Relaxed structures: amorphous SiO2/HfO2 with an oxide layer of 50% Ho and 50% In

Each slab has the added oxide between SiO2 below and HfO2 above. Learned potentials melted, quenched and relaxed it. DFT then relaxed only its middle, for up to 12 steps.

A slab (Hf24Ho4In4O108Si24), relaxed in r2SCAN:
164
Lattice="10.5 0 0 0 10.5 0 0 0 29" pbc="T T F"
O 7.792 6.409 5.301
O 9.318 0.576 5.415
O 5.131 6.697 5.409
O 0.735 9.336 5.439
O 4.4 3.028 5.491
O 6.5 4.325 5.454
O 9.634 3.344 5.585
O 7.236 1.981 5.74
O 1.735 3.892 5.676
O 2.828 7.731 5.698
O 10.344 5.91 5.792
Si 6.416 5.857 5.876
Si 8.843 1.992 6.075
Si 5.953 2.95 6.056
O 9.013 8.357 6.054
Si 0.259 4.372 6.195
Si 9.833 9.723 6.151
Si 9.035 6.769 6.256
Si 2.049 9.017 6.296
Si 3.193 3.701 6.404
O 2.794 10.474 6.404
Si 3.943 6.858 6.511
O 3.531 5.275 6.885
O 3.059 2.506 7.526
O 6.294 5.914 7.505
O 9.304 1.963 7.644
O 5.747 2.725 7.645
O 4.352 7.884 7.748
Si 2.815 0.906 7.756
O 0.318 4.396 7.823
O 8.743 6.346 7.829
O 1.593 8.544 7.779
O 9.842 10.011 7.751
O 1.346 0.961 8.447
Si 10.226 0.905 8.478
O 3.918 0.04 8.641
Si 7.461 5.685 8.607
O 7.516 4.09 8.924
Si 4.13 8.932 9.031
Si 6.066 3.251 9.143
O 1.552 6.299 9.154
Si 1.509 7.909 9.236
Si 0.742 4.909 9.288
O 4.72 3.945 9.69
O 7.373 6.557 9.927
O 2.873 8.411 9.926
O 9.906 1.183 10.026
O 0.245 8.449 10.084
O 1.477 3.779 10.174
O 5.288 8.817 10.17
O 6.48 2.202 10.34
O 9.981 5.284 10.323
Ho 3.384 3.567 11.27
Si 7.208 6.006 11.416
Ho 10.361 2.564 11.51
O 6.616 4.556 11.521
Si 5.505 8.47 11.732
Si 0.102 8.74 11.67
Si 6.806 2.937 11.776
Si 10.061 5.789 11.873
O 1.987 1.831 12.02
O 6.208 7.061 12.02
O 9.126 9.252 12.024
O 1.273 9.701 12.197
O 8.304 2.726 12.27
O 8.538 6.071 12.329
O 0.334 7.197 12.315
O 6.462 9.591 12.353
O 3.312 5.35 12.509
O 4.212 8.073 12.721
O 5.453 2.823 12.755
O 0.259 4.678 12.793
Si 1.963 0.499 12.954
Si 7.917 9.475 13.114
Si 3.946 6.527 13.395
O 3.394 0.137 13.566
O 8.06 0.419 13.801
O 0.878 0.814 14.139
O 5.273 5.903 14.137
O 7.953 8.287 14.176
Ho 0.866 5.934 14.518
O 2.873 7.077 14.538
Hf 5.247 3.802 14.568
In 3.761 9.098 14.817
Ho 7.327 6.578 15.183
O 3.579 3.583 15.412
O 6.328 2.362 15.527
O 9.329 5.778 15.451
Hf 7.963 1.163 15.578
O 9.598 2.208 15.794
O 1.185 4.371 15.822
O 5.55 9.006 15.896
Hf 0.544 0.495 16.011
O 6.302 4.755 16.107
O 2.166 9.613 16.186
O 9.262 10.068 16.182
In 9.729 4.122 16.715
Hf 2.472 3.587 17.122
O 1.417 1.793 17.301
O 7.487 7.223 17.374
O 0.719 7.39 17.491
O 7.55 1.771 17.586
Hf 6.287 3.416 17.571
In 9.41 8.468 17.685
O 4.343 2.622 17.761
Hf 5.986 8.711 17.789
O 4.091 7.847 17.866
Hf 2.196 8.752 18.032
O 8.127 4.437 18.148
O 0.392 9.97 18.238
O 2.94 5.159 18.277
O 0.534 4.077 18.375
O 7.858 9.498 18.587
O 5.544 10.413 18.693
O 5.742 5 18.907
In 0.776 5.952 19.136
Hf 7.562 6.069 19.133
O 2.696 10.372 19.118
Hf 0.862 1.18 19.21
Hf 4.188 1.285 19.243
Hf 4.199 6.301 19.218
Hf 7.589 0.82 19.279
O 9.368 7.059 19.557
O 9.444 1.696 19.675
O 2.375 7.383 19.732
O 5.997 7.46 19.654
O 6.044 2.2 19.756
O 2.451 2.342 19.774
O 0.701 0.923 21.366
O 4.199 0.924 21.366
O 7.699 0.924 21.367
O 0.701 6.174 21.358
O 4.202 6.175 21.358
O 7.703 6.175 21.359
O 0.701 3.45 21.556
O 4.198 3.449 21.553
O 7.7 3.451 21.555
O 0.701 8.701 21.555
O 4.206 8.703 21.555
O 7.704 8.704 21.552
Hf 2.449 2.332 21.848
Hf 5.949 2.335 21.845
Hf 9.45 2.335 21.847
Hf 2.453 7.587 21.838
Hf 5.954 7.587 21.839
Hf 9.451 7.586 21.841
Hf 0.702 4.922 22.943
Hf 4.2 4.923 22.941
Hf 7.701 4.923 22.943
Hf 0.702 10.17 22.949
Hf 4.204 10.17 22.948
Hf 7.703 10.171 22.949
O 2.449 0.963 23.324
O 5.947 0.967 23.321
O 9.453 0.965 23.321
O 2.45 6.215 23.311
O 5.951 6.218 23.313
O 9.454 6.216 23.315
O 2.452 3.773 23.373
O 5.949 3.777 23.367
O 9.45 3.775 23.37
O 2.454 9.021 23.368
O 5.956 9.023 23.37
O 9.45 9.022 23.373

A slab (Hf24Ho4In4O108Si24), relaxed in r2SCAN:
164
Lattice="10.5 0 0 0 10.5 0 0 0 29" pbc="T T F"
O 3.676 7.601 5.139
O 3.082 10.198 5.273
O 2.122 2.226 5.436
O 2.661 4.949 5.43
O 5.307 5.463 5.354
O 0.123 4.007 5.631
O 5.762 9.239 5.646
Si 3.829 6.07 5.736
Si 4.127 9.036 5.818
O 0.396 0.261 5.864
O 7.866 4.524 5.888
O 7.292 7.121 5.879
O 8.358 9.813 5.943
Si 1.979 0.696 6.012
O 8.884 2.026 5.989
Si 1.704 3.715 5.992
Si 6.698 5.622 6.235
Si 9.169 3.607 6.313
Si 7.172 8.71 6.312
Si 9.377 0.523 6.441
O 3.804 6.419 7.319
O 4.008 9.13 7.435
O 2.336 0.606 7.606
O 1.901 3.538 7.595
O 6.119 5.39 7.787
O 9.402 3.874 7.898
O 7.287 8.563 7.946
O 9.405 0.626 8.068
O 8.967 6.445 8.182
Si 3.455 10.267 8.43
Si 4.685 5.792 8.51
Si 9.754 5.168 8.803
O 0.86 5.498 8.855
Si 8.414 7.812 8.856
O 4.608 0.813 8.953
Si 2.03 4.297 9
O 3.641 4.646 9.031
O 9.602 8.86 9.259
Si 9.779 10.486 9.48
O 2.92 9.502 9.709
O 0.673 0.571 9.863
O 4.907 6.605 9.91
O 6.64 2.228 9.956
Si 5.29 1.396 10.287
O 1.64 3.458 10.291
O 9.098 4.993 10.284
O 7.829 7.314 10.317
O 8.657 0.486 10.563
Si 7.642 1.573 11.118
In 1.798 1.655 11.122
O 4.153 2.149 11.169
Si 8.163 5.976 11.187
O 6.642 5.261 11.44
Si 5.12 5.848 11.357
O 6.246 0.524 11.504
Ho 2.927 8.521 11.51
O 4.002 4.725 11.657
O 1.616 10.406 12.139
O 8.083 2.582 12.228
O 4.234 9.825 12.274
O 4.81 7.044 12.41
Si 4.07 3.286 12.451
O 8.733 6.045 12.675
Si 5.621 10.188 12.928
O 2.682 2.733 13.113
O 1.573 8.207 13.302
O 6.445 8.836 13.345
O 5.314 3.406 13.408
Si 0.976 9.748 13.442
Ho 7.308 4.116 13.562
O 9.897 9.734 13.688
Si 5.612 7.491 13.842
O 5.55 0.726 14.088
O 6.654 6.349 14.292
Ho 8.945 6.754 14.843
O 4.359 7.924 14.77
O 1.841 10.319 14.755
Ho 2.314 1.962 15.149
O 9.198 4.553 15.086
O 10.34 1.885 15.15
O 7.685 2.601 15.247
O 1.919 6.192 15.258
Hf 2.401 8.116 15.257
Si 9.231 3.002 15.646
In 9.698 10.38 15.652
In 6.249 1.13 15.928
O 0.361 8.581 16.169
O 4.178 1.925 16.338
O 1.371 3.751 16.26
O 7.747 10.243 16.277
Si 2.299 5.118 16.379
O 3.83 4.71 16.539
O 8.068 7.565 16.547
O 2.745 8.409 17.143
O 9.355 2.861 17.304
O 6.373 2.129 17.84
Hf 4.472 3.245 17.815
O 1.756 5.627 17.858
Hf 7.957 8.889 17.926
O 9.717 10.375 17.938
O 2.33 0.192 18.183
O 6.062 4.65 18.188
Hf 0.956 9.052 18.186
O 5.999 9.858 18.18
Hf 0.597 3.855 18.299
O 9.342 5.054 18.279
Hf 7.772 3.616 18.508
In 4.076 9.096 18.496
O 2.531 3.119 18.564
O 9.766 8.003 18.804
O 4.39 7.158 19.117
O 7.395 7.317 19.317
Hf 6.094 0.851 19.618
O 4.468 2.09 19.575
O 0.446 2.299 19.588
O 1.867 7.934 19.565
Hf 9.537 0.828 19.737
Hf 2.473 1.372 19.723
Hf 5.89 6.013 19.692
Hf 2.571 6.163 19.697
Hf 9.245 6.373 19.735
O 7.899 2.16 19.824
O 0.713 5.111 20.112
O 7.83 10.113 20.094
O 4.19 4.904 20.214
O 7.709 4.882 20.208
O 4.256 10.218 20.218
O 0.72 10.258 20.188
O 2.489 0.857 21.823
O 5.989 0.859 21.818
O 9.48 0.858 21.82
O 2.491 6.108 21.828
O 5.993 6.111 21.829
O 9.482 6.109 21.831
O 2.494 3.579 22.017
O 5.99 3.582 22.022
O 9.489 3.583 22.019
O 2.492 8.829 22.019
O 5.995 8.829 22.022
O 9.491 8.829 22.019
Hf 0.742 4.696 22.308
Hf 4.242 4.696 22.31
Hf 7.74 4.699 22.313
Hf 0.741 9.944 22.305
Hf 4.244 9.943 22.303
Hf 7.742 9.945 22.303
Hf 2.491 2.107 23.406
Hf 5.99 2.105 23.406
Hf 9.488 2.108 23.405
Hf 2.493 7.359 23.411
Hf 5.994 7.358 23.416
Hf 9.491 7.359 23.415
O 0.734 0.811 23.776
O 4.244 0.809 23.776
O 7.736 0.812 23.777
O 0.742 3.252 23.829
O 4.239 3.251 23.835
O 7.74 3.254 23.836
O 0.743 6.062 23.783
O 4.242 6.061 23.785
O 7.739 6.062 23.793
O 0.742 8.505 23.834
O 4.242 8.504 23.834
O 7.744 8.507 23.838

A slab (Hf24Ho4In4O108Si24), relaxed in r2SCAN:
164
Lattice="10.5 0 0 0 10.5 0 0 0 29" pbc="T T F"
O 2.317 4.683 5.125
O 4.77 3.497 5.318
O 10.159 4.002 5.287
O 4.715 6.122 5.395
O 7.372 3.883 5.677
Si 3.841 4.795 5.717
O 1.594 2.268 5.898
Si 1.159 3.825 5.913
O 6.919 7.622 5.929
O 6.469 1.469 6.15
Si 6.066 3.047 6.201
Si 8.874 3.632 6.239
O 2.811 0.039 6.271
O 8.157 9.908 6.271
Si 5.41 7.195 6.405
O 8.982 2.022 6.532
O 4.389 8.449 6.473
O 9.612 7.793 6.685
Si 7.846 0.887 6.828
Si 8.081 8.376 6.813
Si 2.26 1.358 7.047
Si 3.17 9.232 7.164
O 3.602 4.779 7.316
O 1.856 8.238 7.331
O 1.033 4.197 7.5
O 8.996 4.578 7.561
O 5.712 3.369 7.773
Si 0.318 7.854 7.806
O 3.384 2.216 7.859
O 5.585 6.609 7.92
O 1.217 0.791 8.15
Si 4.162 3.597 8.258
O 7.768 0.681 8.413
Si 10.361 4.846 8.414
O 7.567 8.204 8.372
O 3.718 9.927 8.54
O 0.245 6.421 8.58
O 10.392 9.069 8.783
Si 6.371 7.413 9.105
Si 0.377 0.07 9.275
O 9.829 1.264 9.466
O 3.936 3.897 9.794
O 10.073 3.982 9.787
O 5.455 8.536 9.799
Si 4.639 9.915 9.881
O 5.673 0.676 10.029
Si 7.346 0.809 9.974
Si 9.566 2.535 10.411
O 6.876 6.594 10.395
O 7.926 2.292 10.571
O 1.19 0.054 10.679
O 7.968 10.09 10.787
O 3.732 9.695 11.222
Si 3.428 3.591 11.331
O 2.823 2.059 11.471
Si 1.418 1.289 11.743
O 0.085 2.257 11.684
O 2.242 4.564 11.692
In 5.5 5.891 11.813
O 3.625 7.001 11.821
Ho 8.041 8.393 11.968
O 4.861 3.956 12.091
O 9.479 6.768 12.286
Si 3.326 8.512 12.254
O 1.684 8.471 12.595
O 7.434 4.955 12.678
Ho 1.306 6.053 12.756
O 1.428 0.513 13.186
O 6.198 7.276 13.172
Si 8.792 5.668 13.269
O 9.68 9.514 13.29
O 10.027 4.596 13.413
O 8.303 1.938 13.489
In 6.593 3.198 13.467
Si 0.785 9.533 13.549
O 6.851 9.552 13.455
O 4.102 8.882 13.676
Si 5.69 8.551 14.018
O 4.858 2.638 14.332
Hf 8.218 0.183 14.583
Hf 9.69 2.988 14.643
O 2.073 6.093 14.67
O 8.592 6.356 14.747
O 1.285 2.945 14.773
O 1.236 9.219 15.071
O 6.438 0.762 15.289
O 7.78 3.757 15.255
O 9.881 1.109 15.449
Si 5.048 1.576 15.504
O 3.705 0.585 15.707
O 5.543 8.439 15.651
In 1.56 1.234 15.875
O 8.449 9.185 15.937
In 1.8 4.625 16.006
Ho 3.27 8.906 16.264
O 10.03 4.157 16.438
Hf 8.272 5.294 16.408
O 5.249 2.275 16.973
Ho 10.325 8.603 17.024
O 6.464 6.114 17.075
Hf 7.036 8.393 17.122
O 3.488 4.325 17.3
O 1.461 10.216 17.349
O 1.048 6.793 17.417
O 1.432 2.905 17.523
O 8.644 7.14 17.518
O 6.835 10.274 17.842
O 3.692 7.18 17.868
Hf 4.796 5.554 18.115
O 3.906 9.814 18.238
Hf 5.191 0.898 18.334
Hf 10.132 3.4 18.455
O 8.651 4.754 18.487
O 9.036 1.833 18.564
O 9.329 9.342 18.772
Hf 2.084 6.697 19.067
O 6.615 8.026 19.142
Hf 2.619 3.378 19.178
Hf 2.211 10.484 19.195
Hf 8.166 0.266 19.284
O 3.587 1.641 19.324
Hf 7.742 6.392 19.304
O 0.947 4.786 19.544
O 6.192 5.223 19.637
O 1.466 8.559 19.631
O 1.069 1.681 19.698
O 3.509 5.17 19.655
O 6.394 1.416 19.765
O 2.332 3.287 21.319
O 7.583 3.284 21.323
O 2.328 6.795 21.317
O 7.58 6.784 21.322
O 2.334 10.286 21.315
O 7.585 10.279 21.323
O 5.059 3.286 21.517
O 10.307 3.288 21.511
O 5.055 6.786 21.514
O 10.303 6.788 21.511
O 5.06 10.285 21.516
O 10.308 10.287 21.51
Hf 0.925 1.537 21.8
Hf 6.175 1.535 21.809
Hf 0.921 5.039 21.802
Hf 6.171 5.038 21.807
Hf 0.924 8.537 21.799
Hf 6.173 8.536 21.807
Hf 3.587 3.285 22.904
Hf 8.839 3.284 22.904
Hf 3.584 6.787 22.902
Hf 8.837 6.786 22.903
Hf 3.587 10.284 22.901
Hf 8.842 10.283 22.903
O 2.296 1.538 23.272
O 4.736 1.535 23.329
O 7.548 1.537 23.278
O 9.988 1.534 23.324
O 2.292 5.041 23.273
O 4.733 5.036 23.329
O 7.546 5.038 23.277
O 9.986 5.036 23.326
O 2.295 8.542 23.273
O 4.735 8.534 23.329
O 7.546 8.535 23.279
O 9.988 8.536 23.326

A slab (Hf24Ho4In4O108Si24), relaxed in r2SCAN:
164
Lattice="10.5 0 0 0 10.5 0 0 0 29" pbc="T T F"
O 1.498 8.148 5.114
O 4.139 8.991 5.243
O 9.318 9.075 5.215
O 3.448 6.298 5.533
O 6.758 9.815 5.483
Si 2.994 7.885 5.717
Si 0.307 8.926 5.905
O 0.81 10.486 6.008
Si 8.231 9.89 6.142
Si 5.265 9.789 6.169
O 5.073 0.924 6.344
O 8.931 0.849 6.533
O 4.364 3.748 6.574
O 0.397 2.699 6.786
Si 3.603 5.219 6.794
Si 0.012 1.104 6.896
Si 4.455 2.186 7.181
O 2.082 4.79 7.225
O 2.825 8.132 7.324
O 10.45 8.149 7.323
O 2.952 1.601 7.379
O 5.263 8.869 7.547
O 8.076 9.159 7.575
Si 1.056 3.74 7.894
O 4.382 6.175 7.902
O 8.307 6.559 7.994
Si 4.171 7.804 8.183
Si 9.045 8.014 8.152
O 0.596 0.721 8.394
O 5.297 2.321 8.58
Si 2.056 1.378 8.712
O 6.665 4.502 8.695
O 10.365 4.466 8.701
O 1.832 2.945 9.082
Si 7.582 5.706 9.202
Si 5.987 3.34 9.606
O 4.194 8.176 9.748
O 9.324 8.343 9.703
O 4.986 0.327 10.045
O 2.492 0.622 10.065
O 6.59 6.613 10.088
Si 10.208 4.908 10.273
O 8.604 5.092 10.299
O 7.043 2.567 10.579
O 4.827 3.939 10.581
Si 5.032 9.298 10.585
O 0.261 6.434 10.742
O 6.538 8.957 10.97
Si 3.743 0.671 11.076
Si 9.79 7.722 11.107
O 0.401 4.045 11.4
Si 6.776 7.417 11.477
O 8.361 7.253 11.903
O 4.021 9.712 11.883
O 3.763 1.967 11.997
Si 4.486 3.465 12.107
Si 7.161 2.403 12.199
O 10.436 8.611 12.245
O 5.603 7.149 12.528
O 7.049 0.842 12.641
O 8.494 2.991 12.838
Ho 1.58 5.127 12.813
O 5.889 3.181 12.866
O 3.562 4.479 12.887
In 9.275 8.005 13.89
In 5.023 8.523 13.935
O 7.441 9.038 13.911
O 0.809 3.414 13.974
O 10.365 5.962 13.973
Si 7.002 0.082 14.064
Hf 9.262 4.218 14.155
O 7.798 5.538 14.189
O 1.343 0.638 14.32
O 5.469 0.033 14.642
O 3.178 9.231 14.685
Si 1.027 2.14 14.951
O 0.612 8.43 14.967
Si 1.64 9.645 15.041
O 7.899 0.815 15.167
O 2.192 5.944 15.321
O 5.627 7.249 15.494
O 9.993 2.108 15.574
Ho 3.77 0.722 15.989
O 2.23 2.48 15.988
In 4.09 5.888 16.026
Hf 7.24 5.995 15.996
Hf 0.371 6.295 16.043
O 8.994 7.416 15.987
O 5.765 4.612 16.055
O 9.375 4.667 16.15
Si 8.932 1.103 16.344
O 1.894 10.164 16.581
O 9.708 10.365 17.016
O 8.109 2.053 17.425
O 4.037 2.109 17.73
O 0.511 7.578 17.711
O 0.697 4.958 17.793
O 4.032 7.28 17.76
O 7.289 7.293 17.761
Hf 9.01 8.549 17.845
O 4.233 10.062 17.808
O 3.81 4.708 17.858
O 7.617 4.768 17.948
O 0.491 2.34 18.042
Ho 5.773 3.505 17.961
O 7.39 9.85 17.959
Hf 2.311 3.285 18.137
Hf 9.407 3.621 18.145
Ho 2.399 8.684 18.121
In 5.696 8.602 18.244
Hf 7.608 0.729 19.439
Hf 4.174 0.834 19.439
O 5.967 1.872 19.421
Hf 0.466 0.91 19.525
Hf 3.968 6.006 19.476
Hf 7.417 6.081 19.5
Hf 0.549 6.167 19.478
O 9.196 7.202 19.452
O 2.374 1.937 19.636
O 9.202 2.009 19.718
O 2.272 7.151 19.727
O 9.443 9.908 19.734
O 5.701 7.139 19.792
O 2.154 9.976 19.809
O 2.225 4.598 19.882
O 5.721 4.643 19.852
O 9.395 4.686 19.865
O 5.737 9.939 19.981
O 0.529 0.548 21.557
O 4.014 0.54 21.552
O 7.534 0.542 21.557
O 0.53 5.797 21.552
O 4.03 5.793 21.555
O 7.512 5.796 21.557
O 4.023 3.264 21.738
O 7.518 3.27 21.744
O 0.529 8.52 21.744
O 4.027 8.516 21.746
O 0.524 3.274 21.755
O 7.53 8.52 21.754
Hf 2.277 4.387 22.035
Hf 5.769 4.389 22.04
Hf 9.271 4.385 22.037
Hf 2.277 9.638 22.038
Hf 5.777 9.631 22.036
Hf 9.28 9.639 22.043
Hf 0.525 1.801 23.141
Hf 4.021 1.8 23.133
Hf 7.521 1.803 23.135
Hf 4.026 7.049 23.139
Hf 7.525 7.049 23.141
Hf 0.529 7.053 23.135
O 2.273 0.509 23.513
O 5.771 0.509 23.499
O 9.279 0.511 23.515
O 2.278 5.76 23.507
O 5.771 5.757 23.517
O 9.274 5.76 23.503
O 5.768 2.95 23.564
O 2.278 2.952 23.564
O 9.267 2.95 23.563
O 2.276 8.202 23.565
O 5.775 8.199 23.566
O 9.281 8.2 23.567

A slab (Hf24Ho4In4O108Si24), relaxed in r2SCAN:
164
Lattice="10.5 0 0 0 10.5 0 0 0 29" pbc="T T F"
O 9.98 6.447 5.18
O 8.835 9.25 5.201
O 1.002 4.284 5.526
O 8.344 1.584 5.607
Si 9.176 7.733 5.818
O 3.7 4.014 5.943
O 8.813 4.104 5.921
O 4.013 0.08 5.981
O 2.123 1.965 6.047
Si 10.143 5.045 6.02
O 7.734 7.048 6.011
O 5.351 8.254 5.974
Si 8.335 0.041 6.129
O 6.27 3.27 6.192
Si 7.845 2.907 6.443
Si 2.203 3.553 6.352
O 1.362 9.98 6.405
O 6.756 10.362 6.469
Si 2.582 0.539 6.634
O 5.545 5.747 6.562
Si 5.262 9.753 6.598
Si 6.294 7.138 6.691
Si 5.084 4.227 6.76
O 10.095 8.07 7.115
O 9.394 0.018 7.385
Si 0.196 9.522 7.47
O 10.331 5.324 7.623
O 1.98 3.914 7.94
O 7.871 2.614 8.057
O 2.798 0.661 8.233
O 6.611 7.559 8.239
O 4.989 9.603 8.185
O 4.756 4.007 8.329
Si 0.583 4.335 8.669
O 10.26 2.956 8.842
O 0.914 9.46 8.919
Si 6.049 8.793 9.1
O 3.967 6.374 9.27
Si 8.782 2.719 9.381
Si 2.231 10.227 9.478
Si 4.802 4.983 9.6
O 7.268 9.654 9.696
O 6.303 5.335 9.989
O 3.019 8.866 9.97
O 8.814 1.273 10.109
O 0.747 4.965 10.176
O 8.404 3.94 10.339
Si 3.824 7.569 10.371
O 6.21 1.56 10.533
O 5.371 8.197 10.49
Si 7.44 0.559 10.562
O 2.032 0.689 10.701
O 4.179 4.362 10.98
Si 7.405 4.943 11.148
O 8.062 6.346 11.532
O 3.403 6.815 11.744
Si 0.607 4.5 11.757
O 10.49 3.039 11.987
Ho 7.189 8.163 12.017
O 7.659 10.457 12.041
In 0.999 1.314 12.241
Si 3.49 5.227 12.179
In 5.841 2.318 12.426
O 6.764 4.147 12.412
O 2.11 4.489 12.386
O 4.196 1.253 12.842
O 10.387 5.556 12.767
O 10.309 10.46 13.239
O 6.012 7.209 13.503
O 4.244 5.188 13.622
Hf 8.424 0.273 13.945
O 8.012 8.806 13.858
O 2.018 1.956 14.03
Si 3.348 0.875 14.144
O 6.947 1.729 14.147
O 2.628 9.928 14.103
Si 10.247 5.722 14.38
Si 5.001 6.396 14.412
O 10.252 7.286 14.77
Ho 0.706 9.302 14.835
O 9.412 1.98 14.905
O 8.762 5.248 14.89
O 3.804 7.373 15.059
O 0.877 4.737 15.15
Ho 7.85 7.333 15.342
Hf 0.726 2.652 15.44
Ho 7.763 3.369 15.472
O 4.125 1.135 15.552
O 5.927 5.896 15.662
O 9.141 9.914 15.768
O 5.669 9.164 15.883
O 0.949 0.629 16.202
Si 4.279 8.409 16.236
Hf 5.581 0.5 16.897
O 7.339 1.441 16.926
In 2.261 5.159 16.935
O 3.365 9.521 17.046
O 1.886 2.936 17.087
Hf 9.331 0.849 17.152
O 9.809 2.896 17.151
O 0.974 6.753 17.291
O 7.158 4.287 17.393
O 4.374 7.376 17.532
O 4.144 4.657 17.622
O 7.403 7.337 17.575
Hf 2.408 0.922 17.722
Hf 5.865 5.874 17.851
O 4.293 1.649 17.986
O 0.468 1.034 18.553
O 5.792 9.783 18.568
O 8.867 9.992 18.638
Hf 0.417 3.134 19.008
O 1.682 4.745 19.017
Hf 0.436 6.319 19.101
Hf 7.416 8.601 19.116
Hf 4.273 3.297 19.202
Hf 7.633 3.587 19.24
O 9.533 4.782 19.191
Hf 3.874 8.603 19.168
O 2.386 10.022 19.282
O 5.896 4.789 19.525
O 2.408 2.3 19.639
In 0.276 9.756 19.597
O 9.125 2.248 19.73
O 5.993 2.307 19.709
O 2.295 7.395 19.719
O 5.743 7.467 19.705
O 9.441 7.657 19.701
O 0.558 3.462 21.329
O 4.057 3.461 21.332
O 7.561 3.465 21.334
O 0.563 8.711 21.341
O 4.072 8.715 21.34
O 7.568 8.716 21.345
O 0.563 0.937 21.523
O 4.063 0.939 21.53
O 7.564 0.942 21.536
O 0.563 6.191 21.527
O 4.063 6.191 21.527
O 7.563 6.192 21.534
Hf 2.312 2.056 21.814
Hf 5.812 2.057 21.82
Hf 9.315 2.057 21.817
Hf 2.314 7.307 21.822
Hf 5.815 7.308 21.826
Hf 9.315 7.31 21.827
Hf 0.561 4.72 22.912
Hf 4.059 4.721 22.913
Hf 7.562 4.722 22.918
Hf 0.565 9.975 22.919
Hf 4.064 9.973 22.921
Hf 7.565 9.974 22.925
O 2.311 0.624 23.345
O 5.811 0.624 23.35
O 9.318 0.625 23.347
O 2.31 3.431 23.282
O 5.81 3.431 23.288
O 9.312 3.433 23.286
O 2.312 5.871 23.343
O 5.809 5.871 23.349
O 9.314 5.872 23.347
O 2.317 8.682 23.291
O 5.815 8.684 23.296
O 9.315 8.683 23.299

A slab (Hf24Ho4In4O108Si24), relaxed in r2SCAN:
164
Lattice="10.5 0 0 0 10.5 0 0 0 29" pbc="T T F"
O 6.786 10.088 5.271
O 1.712 0.873 5.399
O 9.535 0.22 5.476
O 4.285 0.281 5.464
O 4.627 8.132 5.53
O 7.779 2.079 5.83
O 3.583 2.873 5.823
O 4.343 5.45 5.778
O 2.183 6.984 5.846
Si 5.308 9.598 5.882
Si 8.001 0.454 6.009
Si 3.167 1.306 6.032
Si 0.483 0.132 6.211
Si 3.774 6.914 6.242
O 9.868 6.897 6.155
O 8.024 4.979 6.422
O 0.832 9.074 6.484
Si 4.42 4.039 6.606
Si 0.841 7.464 6.634
Si 7.532 3.424 6.754
O 5.934 3.531 6.812
Si 8.569 6.41 7.045
O 7.524 7.674 7.287
O 5.565 9.463 7.479
O 7.997 10.326 7.538
O 3.092 1.121 7.637
O 0.487 0.898 7.658
O 3.866 6.94 7.886
Si 7.041 9.083 8.04
O 8.294 2.97 8.106
O 3.903 4.361 8.12
O 1.005 6.893 8.158
Si 1.804 0.98 8.602
O 9.058 6.115 8.555
Si 3.947 5.738 8.993
Si 10.293 6.96 9.227
O 10.437 4.127 9.331
O 1.873 2.426 9.358
O 10.037 8.57 9.383
Si 8.843 3.745 9.457
O 6.89 8.879 9.609
O 1.741 10.177 9.597
O 2.537 5.201 9.825
Si 1.469 3.885 9.985
O 7.667 4.761 10.028
O 5.213 5.883 10.004
Si 0.406 9.585 10.343
O 10.05 0.394 10.655
O 8.803 2.739 10.737
O 0.089 6.389 10.7
O 7.43 0.597 10.927
Si 6.415 5.274 10.953
Si 6.988 9.558 11.07
Si 8.877 1.219 11.354
O 1.336 3.572 11.547
O 0.662 8.723 11.707
O 8.173 8.771 11.832
O 5.966 4.04 11.892
O 5.672 9.382 11.946
O 7.064 6.384 11.988
Si 0.328 7.185 12.104
O 3.264 8.549 12.467
O 3.94 0.753 12.594
Si 7.958 7.497 12.814
Si 4.31 9.711 12.777
O 9.016 1.582 12.88
Ho 8.12 3.52 12.945
O 1.467 6.44 12.982
O 9.48 6.925 12.978
Ho 4.582 2.659 13.159
In 1.174 4.36 13.348
O 6.58 2.503 13.953
O 3.025 4.059 14.118
O 9.861 4.173 14.229
Ho 3.098 7.356 14.168
O 7.438 7.971 14.242
O 4.527 9.388 14.453
O 5.028 6.454 14.592
O 7.529 5.143 14.849
O 4.382 1.781 15.316
Si 6.036 5.557 15.447
O 1.415 1.1 15.572
O 8.672 1.595 15.64
In 3.172 0.029 15.761
O 2.133 8.479 15.797
Ho 6.202 8.663 15.75
Hf 6.744 2.276 15.881
O 5.49 4.122 15.977
Hf 9.207 4.917 15.994
O 0.456 6.301 16.004
In 3.441 3.474 16.055
O 6.415 0.361 16.239
Hf 10.202 0.777 16.414
O 6.312 6.541 16.737
O 0.762 3.908 16.847
Si 1.364 5.388 17
O 2.989 5.46 16.991
O 8.199 3.567 17.083
O 9.663 9.387 17.062
Hf 0.81 8.241 17.353
O 4.32 9.8 17.502
O 8.756 6.098 17.69
O 3.167 2.506 17.861
O 7.092 9.069 17.915
O 1.627 9.912 17.885
Hf 6.042 0.271 18.206
O 9.999 1.606 18.237
O 6.209 2.34 18.178
O 1.118 6.167 18.424
Hf 6.517 6.157 18.694
In 1.209 2.717 18.838
Hf 8.395 2.789 18.951
O 4.946 7.279 19.01
O 5.01 4.734 19.072
Hf 8.677 9.265 19.064
Hf 3.363 6.1 19.171
O 10.23 8.025 19.233
Hf 3.145 9.856 19.188
Hf 4.375 2.8 19.369
O 10.083 4.019 19.357
Hf 9.651 6.014 19.425
O 7.757 0.696 19.535
O 4.721 0.758 19.643
O 7.604 4.567 19.7
O 2.486 7.936 19.659
O 2.114 1.004 19.804
O 2.529 4.215 19.753
O 7.734 7.532 19.755
O 3.574 2.591 21.348
O 8.825 2.587 21.345
O 3.574 6.09 21.347
O 8.823 6.086 21.345
O 3.574 9.588 21.347
O 8.823 9.586 21.346
O 1.045 2.587 21.544
O 6.296 2.587 21.542
O 1.046 6.089 21.542
O 6.295 6.087 21.541
O 1.046 9.589 21.543
O 6.295 9.587 21.541
Hf 2.158 0.839 21.831
Hf 7.408 0.837 21.827
Hf 2.159 4.34 21.831
Hf 7.409 4.337 21.828
Hf 2.16 7.839 21.83
Hf 7.408 7.838 21.828
Hf 4.823 2.587 22.933
Hf 10.071 2.587 22.931
Hf 4.822 6.087 22.931
Hf 10.071 6.086 22.931
Hf 4.822 9.586 22.932
Hf 10.072 9.586 22.932
O 3.525 0.84 23.305
O 8.774 0.84 23.303
O 3.525 4.344 23.307
O 8.774 4.339 23.304
O 3.525 7.84 23.306
O 8.774 7.838 23.303
O 0.716 0.837 23.355
O 5.967 0.837 23.354
O 0.715 4.337 23.353
O 5.967 4.336 23.353
O 0.716 7.838 23.355
O 5.968 7.836 23.351
